Relaxed surfaces of AgPt (P-6m2)

Miller indices refer to the conventional cell with roughly a = 2.8 Å, c = 4.7 Å. A slab's termination, or an adsorbate's site, needn't be the most stable one. Unless it was free, the lattice is the bulk crystal's, which may come from another functional.

A (0001) slab (3 Ag and 3 Pt atoms), relaxed in PBEsol with the first 2 atoms held:
6
Lattice="2.7635 0 0 -1.3817 2.3932 0 0 0 26.2383" pbc="T T F"
Ag 0 0 11.935
Pt 0 1.595 14.303
Ag 0 0 7.206
Pt 0 1.595 9.57
Ag 0 0 16.67
Pt 0 1.595 19.013

A (10-10) slab (7 Ag and 7 Pt atoms), relaxed in PBEsol with the first 6 atoms held:
14
Lattice="2.7635 0 0 0 4.7353 0 0 0 29.5572" pbc="T T F"
Ag 0 0 11.986
Pt 1.382 2.368 12.784
Ag 1.382 0 14.38
Pt 0 2.368 15.177
Ag 0 0 16.773
Pt 1.382 2.368 17.571
Ag 0 0 7.164
Pt 1.382 2.368 8.039
Ag 1.382 0 9.575
Pt 0 2.368 10.407
Ag 1.382 0 19.329
Pt 0 2.368 19.85
Ag 0 0 21.957
Pt 1.382 2.368 22.106

A (10-11) slab (7 Ag and 7 Pt atoms), relaxed in PBEsol with the first 6 atoms held:
14
Lattice="2.7635 0 0 1.3817 5.3057 0 0 0 27.5716" pbc="T T F"
Pt 2.763 4.9 11.472
Ag 2.763 2.067 11.828
Pt 1.382 3.82 13.608
Ag 1.382 0.988 13.964
Pt 2.763 2.741 15.744
Ag 1.382 5.214 16.1
Pt 1.382 1.757 7.349
Ag 2.763 4.25 7.381
Pt 2.763 0.64 9.362
Ag 1.382 3.182 9.665
Pt 1.382 1.682 17.833
Ag 2.763 4.112 18.294
Pt 2.763 0.635 19.9
Ag 1.382 3.041 20.475

A (20-21) slab (13 Ag and 13 Pt atoms), relaxed in PBEsol with the first 10 atoms held:
26
Lattice="2.7635 0 0 1.3817 9.7683 0 0 0 28.5151" pbc="T T F"
Ag 1.382 8.596 11.841
Pt 2.763 6.105 12.034
Ag 2.763 3.418 13.001
Pt 1.382 0.927 13.194
Ag 2.763 8.009 14.161
Pt 1.382 5.518 14.354
Ag 1.382 2.832 15.321
Pt 2.763 0.341 15.514
Ag 1.382 7.423 16.481
Pt 2.763 4.932 16.675
Ag 2.763 0.047 7.183
Pt 2.764 7.346 7.556
Ag 2.762 4.589 8.161
Pt 1.382 2.115 8.591
Ag 2.763 9.227 9.542
Pt 1.382 6.66 9.749
Ag 1.381 4.028 10.613
Pt 2.764 1.536 10.896
Ag 2.763 2.201 17.794
Pt 2.764 9.54 17.786
Pt 1.382 4.377 18.885
Ag 2.763 6.843 18.868
Pt 1.382 8.988 20.023
Ag 1.382 1.632 20.352
Pt 2.764 3.957 21.098
Ag 1.382 6.395 21.256

A (30-32) slab (15 Ag and 15 Pt atoms), relaxed in PBEsol with the first 10 atoms held:
30
Lattice="2.7635 0 0 0 14.9906 0 0 0 24.9838" pbc="T T F"
Pt 0 5.712 10.98
Ag 1.382 8.211 10.98
Pt 1.382 0.461 11.736
Ag 0 2.959 11.736
Pt 0 10.2 12.492
Ag 1.382 12.698 12.492
Pt 1.382 4.948 13.248
Ag 0 7.447 13.248
Ag 1.382 2.195 14.004
Pt 0 14.687 14.004
Ag 0 4.52 7.186
Pt 1.382 2.024 7.362
Ag 1.382 14.221 7.786
Pt 0 11.741 8.107
Ag 0 8.961 8.565
Pt 1.382 6.478 8.743
Pt 0 1.185 9.5
Ag 1.382 3.746 9.486
Ag 0 13.485 10.193
Pt 1.382 10.917 10.258
Pt 1.382 9.444 14.715
Ag 0 11.906 14.824
Pt 0 4.214 15.401
Ag 1.382 6.685 15.587
Pt 1.382 13.928 16.171
Ag 0 1.368 16.541
Pt 0 8.737 16.915
Ag 1.382 11.187 17.149
Pt 1.382 3.604 17.562
Ag 0 6.023 17.919

A (30-32) slab (30 Ag and 30 Pt atoms), relaxed in PBEsol with the first 24 atoms held:
60
Lattice="2.7635 0 0 0 29.9813 0 0 0 25.7398" pbc="T T F"
Pt 0 5.712 10.98
Ag 1.382 8.211 10.98
Pt 0 20.703 10.98
Ag 1.382 23.201 10.98
Pt 1.382 0.461 11.736
Ag 0 2.959 11.736
Pt 1.382 15.451 11.736
Ag 0 17.95 11.736
Pt 0 10.2 12.492
Ag 1.382 12.698 12.492
Pt 0 25.19 12.492
Ag 1.382 27.689 12.492
Pt 1.382 4.948 13.248
Ag 0 7.447 13.248
Pt 1.382 19.939 13.248
Ag 0 22.437 13.248
Ag 1.382 2.195 14.004
Pt 0 14.687 14.004
Ag 1.382 17.186 14.004
Pt 0 29.678 14.004
Pt 1.382 9.436 14.76
Ag 0 11.934 14.76
Pt 1.382 24.426 14.76
Ag 0 26.925 14.76
Ag 0 4.527 7.185
Pt 1.382 2.034 7.358
Ag 1.382 29.219 7.785
Ag 1.382 14.264 7.949
Pt 0 11.763 8.128
Pt 0 26.74 8.112
Ag 0 8.969 8.563
Ag 0 23.961 8.563
Pt 1.382 6.483 8.747
Pt 1.382 21.495 8.828
Ag 1.382 18.71 9.329
Pt 0 1.19 9.496
Ag 1.382 3.75 9.485
Pt 0 16.223 9.506
Ag 0 13.486 10.243
Ag 0 28.483 10.196
Pt 1.382 10.912 10.263
Pt 1.382 25.912 10.262
Pt 0 19.192 15.405
Pt 0 4.204 15.46
Ag 1.382 6.671 15.585
Ag 1.382 21.654 15.585
Pt 1.382 13.915 16.166
Pt 1.382 28.942 16.161
Ag 0 1.432 16.34
Ag 0 16.341 16.532
Pt 0 8.703 16.942
Pt 0 23.685 16.93
Ag 1.382 11.182 17.102
Ag 1.382 26.113 17.298
Pt 1.382 18.566 17.562
Pt 1.382 3.493 17.656
Ag 0 5.946 17.904
Ag 0 20.984 17.921
Pt 0 28.345 18.328
Ag 1.382 0.785 18.675

A (20-23) slab (15 Ag and 15 Pt atoms), relaxed in PBEsol with the first 12 atoms held:
30
Lattice="2.7635 0 0 1.3817 11.8845 0 0 0 28.5447" pbc="T T F"
Ag 2.763 0.882 11.809
Pt 2.763 3.733 11.968
Ag 1.382 6.101 12.763
Pt 1.382 8.952 12.921
Ag 2.763 11.321 13.716
Pt 1.382 2.287 13.875
Ag 2.763 4.655 14.67
Pt 2.763 7.506 14.829
Ag 1.382 9.875 15.623
Pt 2.763 0.841 15.782
Ag 1.382 3.21 16.577
Pt 1.382 6.06 16.736
Pt 1.382 1.39 7.433
Ag 2.763 3.836 7.856
Pt 2.763 6.591 8.294
Ag 1.382 9.018 8.75
Pt 1.382 11.78 9.146
Ag 1.382 2.377 9.911
Pt 1.382 5.155 10.094
Ag 2.763 7.598 10.834
Pt 2.763 10.366 10.987
Ag 2.763 8.364 17.589
Pt 2.763 11.275 17.632
Ag 2.763 1.68 18.484
Pt 2.763 4.695 18.611
Pt 1.382 9.909 19.491
Ag 1.382 7.084 19.678
Pt 1.382 3.139 20.357
Ag 1.382 0.27 20.486
Ag 2.763 5.298 21.372

A (30-31) slab (15 Ag and 15 Pt atoms), relaxed in PBEsol with the first 12 atoms held:
30
Lattice="2.7635 0 0 1.3817 14.4061 0 0 0 25.8066" pbc="T T F"
Pt 2.763 1.805 10.74
Ag 1.382 8.941 11.133
Pt 2.763 6.474 11.527
Ag 1.382 13.611 11.92
Pt 2.763 11.144 12.313
Ag 2.763 3.874 12.707
Pt 1.382 1.407 13.1
Ag 2.763 8.544 13.493
Pt 1.382 6.077 13.887
Ag 2.763 13.213 14.28
Pt 1.382 10.746 14.673
Ag 1.382 3.477 15.067
Ag 2.763 0.029 7.186
Pt 2.763 11.997 7.759
Ag 2.763 4.686 7.954
Pt 1.382 2.217 8.407
Ag 2.763 9.3 8.631
Pt 1.382 6.866 9.198
Ag 2.763 14.036 9.575
Pt 1.382 11.494 9.999
Ag 1.382 4.275 10.336
Pt 2.763 1.031 15.344
Ag 1.382 8.139 15.93
Pt 2.763 5.688 16.129
Pt 2.763 10.359 16.931
Ag 1.382 12.793 16.911
Pt 1.382 0.729 17.561
Ag 2.763 3.146 17.715
Pt 1.382 5.499 18.369
Ag 2.763 7.924 18.36

A (21-33) slab (15 Ag and 15 Pt atoms), relaxed in PBEsol with the first 10 atoms held:
30
Lattice="5.4827 0 0 -0.6964 7.2782 0 0 0 25.5183" pbc="T T F"
Pt 4.742 4.126 11.124
Ag 2 3.339 11.255
Pt 4.045 6.683 11.909
Ag 1.304 5.896 12.04
Pt 4.045 1.961 12.694
Ag 1.304 1.174 12.825
Pt 3.349 4.518 13.479
Ag 0.608 3.731 13.609
Pt 2.653 7.074 14.263
Ag -0.089 6.287 14.394
Ag 4.165 5.196 7.283
Pt 1.331 5.975 7.425
Ag 4.123 0.462 7.952
Pt 1.326 1.163 8.141
Ag 3.372 2.965 8.707
Pt 0.617 3.699 8.782
Pt -0.06 6.289 9.629
Ag 2.745 5.477 9.669
Ag 2.743 0.788 10.447
Pt -0.089 1.606 10.359
Pt 2.674 2.328 15.004
Ag -0.112 1.545 15.229
Pt 1.976 4.952 15.765
Ag 4.636 4.111 15.983
Pt 1.985 0.242 16.608
Ag 3.992 6.736 16.907
Pt 1.318 2.788 17.267
Ag 3.998 1.991 17.656
Pt 0.599 5.284 17.968
Ag 3.246 4.554 18.363

A (30-34) slab (32 Ag and 32 Pt atoms), relaxed in PBEsol with the first 20 atoms held:
64
Lattice="2.7635 0 0 0 34.2608 0 0 0 24.9849" pbc="T T F"
Ag 1.382 13.118 11.169
Pt 1.382 15.973 11.169
Ag 1.382 30.249 11.169
Pt 1.382 33.104 11.169
Ag 0 1.252 11.831
Pt 0 4.107 11.831
Ag 0 18.382 11.831
Pt 0 21.238 11.831
Ag 1.382 6.516 12.492
Pt 1.382 9.371 12.492
Ag 1.382 23.647 12.492
Pt 1.382 26.502 12.492
Ag 0 11.781 13.154
Pt 0 14.636 13.154
Ag 0 28.911 13.154
Pt 0 31.766 13.154
Pt 1.382 2.77 13.816
Ag 1.382 17.045 13.816
Pt 1.382 19.9 13.816
Ag 1.382 34.175 13.816
Ag 1.382 33.125 7.132
Pt 1.382 1.579 7.381
Ag 0 4.014 7.708
Ag 0 21.237 7.787
Pt 0 6.782 8.008
Pt 0 23.946 8.033
Ag 1.382 9.24 8.341
Ag 1.382 26.375 8.355
Pt 1.382 12.018 8.672
Pt 1.382 29.131 8.667
Ag 0 14.473 9.04
Ag 0 31.55 9.006
Pt 0 0.154 9.239
Pt 0 17.266 9.299
Ag 1.382 19.675 9.665
Ag 1.382 2.651 9.849
Pt 1.382 5.429 9.877
Pt 1.382 22.533 9.9
Ag 0 7.899 10.484
Pt 0 10.66 10.53
Ag 0 25.029 10.503
Pt 0 27.796 10.533
Pt 0 8.016 14.423
Pt 0 25.174 14.435
Ag 0 5.128 14.524
Ag 0 22.262 14.531
Ag 1.382 10.35 15.135
Pt 1.382 13.395 15.132
Pt 1.382 30.407 15.082
Ag 1.382 27.518 15.19
Pt 0 18.612 15.726
Pt 0 1.527 15.79
Ag 0 32.742 15.793
Ag 0 15.763 15.898
Pt 1.382 6.747 16.355
Pt 1.382 23.88 16.351
Ag 1.382 3.874 16.604
Ag 1.382 20.941 16.576
Pt 0 11.937 16.869
Pt 0 29.128 17.013
Ag 0 9.057 17.207
Ag 0 26.191 17.226
Pt 1.382 0.065 17.528
Ag 1.382 31.443 17.861

A (30-34) slab (16 Ag and 16 Pt atoms), relaxed in PBEsol with the first 12 atoms held:
32
Lattice="2.7635 0 0 0 17.1304 0 0 0 24.3234" pbc="T T F"
Ag 0 7.854 10.508
Pt 0 10.709 10.508
Ag 1.382 13.118 11.169
Pt 1.382 15.973 11.169
Ag 0 1.252 11.831
Pt 0 4.107 11.831
Ag 1.382 6.516 12.492
Pt 1.382 9.371 12.492
Ag 0 11.781 13.154
Pt 0 14.636 13.154
Pt 1.382 2.77 13.816
Ag 1.382 17.045 13.816
Ag 1.382 15.985 7.132
Pt 1.382 1.569 7.374
Ag 0 4.002 7.7
Pt 0 6.771 8.012
Ag 1.382 9.22 8.379
Pt 1.382 12.01 8.637
Ag 0 14.42 9.011
Pt 0 0.153 9.239
Ag 1.382 2.642 9.844
Pt 1.382 5.409 9.872
Pt 0 8.013 14.421
Ag 0 5.126 14.528
Ag 1.382 10.348 15.134
Pt 1.382 13.391 15.131
Pt 0 1.48 15.72
Ag 0 15.76 15.895
Pt 1.382 6.737 16.352
Ag 1.382 3.806 16.575
Pt 0 11.932 16.869
Ag 0 9.05 17.202
